Relaxed point defects in Ti3AlC2 (P63/mmc)

Each is one defect in a periodic cell, named by the atoms that it adds and removes. Nearby atoms may have rearranged, and its site needn't be the most stable one. Unless it was free, the lattice is the bulk crystal's, which may come from another functional.

In in place of one Al atom (Al17C36InTi54), relaxed in r2SCAN:
108
Lattice="-9.2073 0 0 4.6037 -7.9738 0 0 0 18.6314" pbc="T T T"
C -3.066 -7.086 1.289
C 0.002 -7.085 1.285
C 3.071 -7.086 1.289
C -4.601 -4.425 1.278
C -1.531 -4.429 1.285
C 1.536 -4.429 1.285
C -6.133 -1.772 1.278
C -3.069 -1.772 1.278
C 0.002 -1.772 1.289
Ti -4.601 -6.184 2.345
Ti -7.656 -0.893 2.345
Ti -1.546 -0.893 2.346
Ti -1.53 -6.199 2.363
Ti 1.535 -6.199 2.363
Ti -6.135 -3.542 2.355
Ti -3.068 -3.542 2.355
Ti 0.002 -3.545 2.363
Ti -4.601 -0.886 2.355
In -4.601 -7.972 4.659
Al -6.155 -5.265 4.659
Al -3.047 -5.265 4.659
Al 0.003 -5.314 4.659
Al -7.637 -2.698 4.659
Al -4.601 -2.657 4.659
Al -1.565 -2.697 4.659
Al -6.083 -0.007 4.659
Al -3.118 -0.007 4.659
Ti -4.602 -6.184 6.972
Ti -1.53 -6.199 6.954
Ti 1.534 -6.199 6.954
Ti -6.135 -3.542 6.962
Ti -3.068 -3.542 6.962
Ti 0.002 -3.546 6.954
Ti -7.656 -0.893 6.972
Ti -4.601 -0.886 6.962
Ti -1.547 -0.893 6.972
C -3.066 -7.086 8.028
C 0.002 -7.086 8.032
C 3.07 -7.086 8.028
C -4.602 -4.425 8.04
C -1.532 -4.429 8.032
C 1.536 -4.429 8.032
C -6.133 -1.773 8.04
C -3.07 -1.773 8.04
C 0.002 -1.772 8.028
Ti -4.601 -7.973 9.323
Ti -1.531 -7.971 9.327
Ti 1.535 -7.971 9.327
Ti -3.064 -5.314 9.327
Ti 0.002 -5.315 9.324
Ti 3.069 -5.314 9.327
Ti -4.602 -2.657 9.328
Ti -1.532 -2.659 9.327
Ti 1.536 -2.659 9.327
C -4.602 -6.201 10.617
C -1.532 -6.201 10.616
C 1.537 -6.201 10.616
C -6.137 -3.543 10.619
C -3.066 -3.543 10.619
C 0.002 -3.543 10.616
C -7.671 -0.885 10.617
C -4.602 -0.884 10.619
C -1.532 -0.885 10.616
Ti -3.067 -7.087 11.689
Ti 0.002 -7.086 11.691
Ti 3.071 -7.087 11.689
Ti -4.602 -4.429 11.69
Ti -1.532 -4.429 11.691
Ti 1.536 -4.429 11.691
Ti -6.137 -1.771 11.69
Ti -3.066 -1.771 11.69
Ti 0.002 -1.771 11.689
Al -4.601 -7.973 13.974
Al -1.533 -7.971 13.974
Al 1.537 -7.971 13.974
Al -6.137 -5.315 13.974
Al -3.066 -5.315 13.974
Al 0.002 -5.315 13.974
Al -7.672 -2.657 13.974
Al -4.601 -2.657 13.974
Al -1.531 -2.657 13.974
Ti -3.067 -7.086 16.26
Ti 0.002 -7.085 16.258
Ti 3.072 -7.086 16.26
Ti -4.601 -4.429 16.258
Ti -1.531 -4.429 16.258
Ti 1.536 -4.429 16.258
Ti -6.136 -1.77 16.258
Ti -3.066 -1.77 16.258
Ti 0.002 -1.77 16.26
C -4.601 -6.201 17.332
C -1.532 -6.2 17.333
C 1.537 -6.2 17.333
C -6.137 -3.543 17.33
C -3.066 -3.543 17.33
C 0.002 -3.542 17.333
C -7.671 -0.884 17.332
C -4.601 -0.884 17.33
C -1.532 -0.884 17.332
Ti -4.601 -7.972 18.626
Ti -1.53 -7.97 18.622
Ti 1.535 -7.97 18.622
Ti -6.138 -5.314 18.622
Ti -3.064 -5.314 18.622
Ti 0.002 -5.314 18.625
Ti -7.671 -2.659 18.622
Ti -4.601 -2.656 18.621
Ti -1.531 -2.659 18.622
